Relaxed structures: P6/mmm VB2(10-11) on P-31c Ti3O(10-11)

9 cells of VB2(10-11) on 2 of Ti3O(10-11), with [5-4-1-6] along [1-210]; the film is strained by +4.6% and −3.9% in the plane and +0.1% along its normal. The learned potential PET-MAD placed the film on the substrate, for up to three pairs of terminations. DFT then relaxed up to 6 Å on each side of the interface, with the rest of the substrate held and the rest of the film rigid, and the same atoms of each slab alone.

The interface (B108O24Ti72V54), relaxed in r2SCAN+rVV10:
258
Lattice="-10.2539 0 0 -2.5635 -10.4518 0 0 0 38.4" pbc="T T F"
Ti -8.586 -9.535 7.686
Ti -3.459 -9.535 7.686
Ti -9.258 -6.767 8.025
Ti -4.131 -6.767 8.025
O -7.631 -7.884 8.287
O -2.504 -7.884 8.287
Ti -8.562 -4.023 8.304
Ti -3.436 -4.023 8.304
Ti -9.241 -1.131 8.595
Ti -4.114 -1.131 8.595
Ti -11.102 -8.91 8.918
Ti -5.975 -8.91 8.918
O -7.65 -2.346 8.941
O -2.523 -2.346 8.941
Ti -6.854 -6.087 9.152
Ti -1.728 -6.087 9.152
Ti -5.969 -3.373 9.528
Ti -0.842 -3.373 9.528
O -10.248 -7.185 9.712
O -5.122 -7.185 9.712
Ti -6.781 -0.586 9.756
Ti -1.654 -0.586 9.756
Ti -8.552 -8.335 10.23
Ti -3.425 -8.335 10.23
O -10.219 -1.635 10.319
O -5.092 -1.635 10.319
Ti -9.429 -5.428 10.494
Ti -4.302 -5.428 10.494
Ti -8.546 -2.772 10.842
Ti -3.419 -2.772 10.842
Ti -11.963 -10.324 11.155
Ti -6.836 -10.324 11.155
Ti -11.067 -7.667 11.545
Ti -5.94 -7.667 11.545
Ti -6.817 -4.761 11.819
Ti -1.69 -4.761 11.819
Ti -5.94 -2.13 12.188
Ti -0.813 -2.13 12.188
O -10.264 -5.903 12.36
O -5.137 -5.903 12.36
Ti -9.389 -9.693 12.502
Ti -4.263 -9.693 12.502
Ti -8.557 -7.04 12.888
Ti -3.43 -7.04 12.888
O -10.254 -0.373 13.002
O -5.127 -0.373 13.002
Ti -9.383 -4.157 13.117
Ti -4.257 -4.157 13.117
Ti -8.561 -1.501 13.556
Ti -3.434 -1.501 13.556
Ti -6.799 -9.1 13.743
O -7.714 -5.28 13.665
O -2.575 -5.264 13.668
Ti -11.943 -9.08 13.756
Ti -11.131 -6.367 14.174
Ti -6.022 -6.415 14.158
O -10.233 -10.182 14.35
O -5.117 -10.228 14.369
Ti -6.91 -3.516 14.441
Ti -1.775 -3.483 14.529
Ti -5.972 -0.883 14.857
Ti -0.851 -0.872 14.899
Ti -9.455 -8.396 15.116
Ti -4.353 -8.439 15.133
Ti -3.389 -5.79 15.564
Ti -8.568 -5.744 15.563
Ti -4.275 -2.924 15.79
Ti -9.423 -2.809 15.886
Ti -3.412 -0.378 16.228
Ti -8.486 -0.16 16.215
Ti -6.916 -7.894 16.264
Ti -11.989 -7.751 16.33
O -7.733 -4.013 16.375
O -2.64 -3.974 16.421
Ti -6.069 -5.247 16.754
Ti -11.161 -4.947 16.842
O -5.151 -9.053 17.006
O -10.236 -8.859 16.964
Ti -6.856 -2.294 17.06
O -5.268 -3.517 17.455
O -10.29 -3.245 17.662
Ti -1.814 -2.288 17.656
Ti -3.413 -10.08 17.793
Ti -4.412 -7.288 17.825
Ti -9.503 -7.069 17.785
O -7.728 -8.506 17.912
O -2.62 -8.215 18.021
Ti -8.792 -10.202 18.184
Ti -3.734 -4.606 18.178
Ti -8.743 -4.319 18.266
Ti -4.555 -2.003 18.596
Ti -9.14 -1.474 18.558
Ti -1.861 -6.358 18.75
Ti -6.068 -9.748 18.783
Ti -11.193 -8.981 18.78
Ti -7.008 -6.824 18.782
B -7.492 -0.448 20.106
B -4.01 -9.722 20.18
B -10.678 -5.204 20.197
B -4.752 -3.91 20.243
B -3.043 -1.573 20.204
B -8.997 -2.895 20.313
B -8.101 -8.65 20.362
B -2.123 -7.558 20.495
V -2.476 -3.767 20.617
B -6.39 -6.305 20.655
V -4.198 -6.069 20.696
V -6.781 -2.584 20.663
V -0.812 -1.433 20.698
B -9.574 -9.431 20.772
V -10.118 -7.298 20.773
V -8.437 -4.999 20.788
B -6.126 -4.711 20.784
B -10.409 -3.656 20.826
V -5.037 -0.266 20.794
V -11.979 -9.675 20.869
V -5.847 -8.387 20.851
B -3.568 -8.275 20.944
B -4.404 -2.409 20.904
B -8.721 -1.332 20.9
B -2.729 -0.096 20.949
B -7.801 -7.128 20.995
B -1.789 -5.973 20.953
B -2.769 -5.306 22.244
B -1.079 -3.013 22.227
B -6.199 -9.958 22.335
B -10.478 -8.829 22.291
B -4.459 -7.634 22.331
B -8.759 -6.501 22.328
B -7.039 -4.15 22.26
B -5.361 -1.823 22.267
B -9.635 -0.721 22.31
V -3.919 -9.799 22.635
V -8.148 -8.65 22.637
V -10.712 -5.148 22.62
V -4.719 -3.962 22.587
V -9.019 -2.853 22.587
V -3.032 -1.648 22.605
V -7.307 -0.51 22.58
V -2.168 -7.483 22.67
V -6.437 -6.291 22.721
B -2.414 -3.808 22.919
B -6.695 -2.648 22.927
B -0.729 -1.518 22.948
B -11.813 -9.652 22.996
B -5.811 -8.46 23.016
B -10.1 -7.325 22.971
B -4.108 -6.116 22.95
B -8.384 -4.979 22.959
B -4.985 -0.335 22.984
B -3.371 -3.171 24.234
B -7.647 -2.009 24.236
B -8.504 -10.145 24.261
B -2.512 -8.992 24.273
B -6.789 -7.822 24.279
B -11.056 -6.658 24.26
B -5.061 -5.49 24.263
B -9.345 -4.336 24.256
B -1.662 -0.856 24.251
V -6.175 -9.977 24.617
V -10.445 -8.814 24.605
V -4.449 -7.643 24.608
V -8.733 -6.483 24.61
V -2.754 -5.321 24.591
V -7.019 -4.159 24.594
V -1.045 -3.016 24.585
V -5.316 -1.845 24.596
V -9.591 -0.695 24.6
B -3.845 -9.805 24.921
B -8.118 -8.644 24.921
B -2.136 -7.482 24.921
B -6.409 -6.321 24.921
B -10.681 -5.16 24.921
B -4.7 -3.998 24.921
B -8.972 -2.837 24.921
B -2.991 -1.676 24.921
B -7.263 -0.514 24.921
B -10.79 -10.322 26.22
B -4.808 -9.161 26.22
B -9.081 -7.999 26.22
B -3.099 -6.838 26.22
B -7.372 -5.677 26.22
B -1.39 -4.515 26.22
B -5.663 -3.354 26.22
B -9.935 -2.193 26.22
B -3.954 -1.031 26.22
V -8.471 -10.15 26.55
V -2.489 -8.989 26.55
V -6.762 -7.827 26.55
V -11.034 -6.666 26.55
V -5.053 -5.505 26.55
V -9.325 -4.343 26.55
V -3.344 -3.182 26.55
V -7.616 -2.021 26.55
V -1.635 -0.86 26.55
B -6.142 -9.983 26.876
B -10.415 -8.822 26.876
B -4.433 -7.661 26.876
B -8.706 -6.5 26.876
B -2.724 -5.338 26.876
B -6.997 -4.177 26.876
B -1.016 -3.015 26.876
B -5.288 -1.854 26.876
B -9.56 -0.693 26.876
B -7.099 -9.344 28.178
B -11.371 -8.183 28.178
B -5.39 -7.021 28.178
B -9.662 -5.86 28.178
B -3.681 -4.699 28.178
B -7.953 -3.537 28.178
B -1.972 -2.376 28.178
B -6.244 -1.215 28.178
B -0.263 -0.053 28.178
V -10.757 -10.336 28.475
V -4.775 -9.175 28.475
V -9.048 -8.013 28.475
V -3.066 -6.852 28.475
V -7.339 -5.691 28.475
V -1.357 -4.529 28.475
V -5.63 -3.368 28.475
V -9.902 -2.207 28.475
V -3.921 -1.045 28.475
B -8.447 -10.159 28.848
B -2.465 -8.998 28.848
B -6.738 -7.836 28.848
B -11.01 -6.675 28.848
B -5.029 -5.514 28.848
B -9.301 -4.352 28.848
B -3.32 -3.191 28.848
B -7.592 -2.03 28.848
B -1.611 -0.868 28.848
B -9.354 -9.555 30.314
V -6.999 -9.409 30.347
B -3.372 -8.393 30.314
V -11.271 -8.248 30.347
B -7.645 -7.232 30.314
V -5.29 -7.087 30.347
B -1.663 -6.071 30.314
V -9.562 -5.926 30.347
B -5.936 -4.909 30.314
V -3.581 -4.764 30.347
B -10.208 -3.748 30.314
V -7.854 -3.603 30.347
B -4.227 -2.587 30.314
V -1.872 -2.442 30.347
B -8.499 -1.425 30.314
V -6.145 -1.28 30.347
B -2.518 -0.264 30.314
V -0.163 -0.119 30.347
B -10.771 -10.317 30.766
B -4.79 -9.156 30.766
B -9.062 -7.995 30.766
B -3.081 -6.833 30.766
B -7.353 -5.672 30.766
B -1.372 -4.511 30.766
B -5.644 -3.349 30.766
B -9.917 -2.188 30.766
B -3.935 -1.027 30.766
